Relaxed point defects in KCuZrS3 (Cmcm)

Each is one defect in a periodic cell, named by the atoms that it adds and removes. Nearby atoms may have rearranged, and its site needn't be the most stable one. Unless it was free, the lattice is the bulk crystal's, which may come from another functional.

One K vacancy (Cu10K9S30Zr10, charge -1), loosely relaxed in r2SCAN:
59
Lattice="0 0 9.8051 -9.3842 -7.0551 0 9.3842 -7.0551 0" pbc="T T T"
Zr 0.002 -14.105 0.008
Zr -5.632 -7.047 0.002
Zr 5.636 -7.049 0
S -3.777 -8.768 0.519
S 0.005 -8.79 0.507
S 3.783 -8.768 0.518
S -1.87 -1.667 0.508
S 1.88 -1.669 0.504
S 0.004 -13.203 2.447
K -1.905 -10.657 2.447
K 1.913 -10.657 2.448
Cu -3.75 -7.56 2.449
Cu 3.751 -7.561 2.448
Cu -7.511 -7.546 2.446
Cu 7.521 -7.542 2.448
S -5.618 -6.152 2.444
S -1.847 -6.22 2.443
S 1.848 -6.215 2.444
S 5.617 -6.155 2.448
K -3.543 -3.622 2.45
Cu 0.003 -7.611 2.45
K 3.552 -3.619 2.452
S -3.772 -8.769 4.376
S 0.004 -8.787 4.393
S 3.784 -8.769 4.376
S -1.872 -1.665 4.389
S 1.876 -1.666 4.389
Zr 0.003 -14.106 4.892
Zr -1.873 -7.063 4.877
Zr 1.88 -7.064 4.88
Zr -5.633 -7.049 4.892
Zr 5.632 -7.048 4.892
S -1.881 -12.39 5.425
S 1.887 -12.387 5.428
S 0.006 -5.389 5.423
S -3.733 -5.345 5.421
S 3.74 -5.343 5.418
K -3.767 -10.501 7.347
K 0.005 -10.502 7.349
K 3.772 -10.498 7.347
S -1.885 -7.957 7.344
S 1.893 -7.959 7.347
S 5.629 -7.924 7.35
Cu 3.748 -6.55 7.35
K -1.859 -3.447 7.343
K 1.869 -3.448 7.346
S -5.627 -7.923 7.352
Cu -3.742 -6.553 7.351
Cu 0.005 -6.588 7.351
Cu -7.502 -6.547 7.354
Cu 7.504 -6.547 7.353
S 0.001 -0.865 7.351
S -1.881 -12.383 9.276
S 1.889 -12.384 9.277
S 0.003 -5.381 9.272
S -3.736 -5.344 9.278
S 3.744 -5.345 9.281
Zr -1.872 -7.067 9.797
Zr 1.876 -7.065 9.798
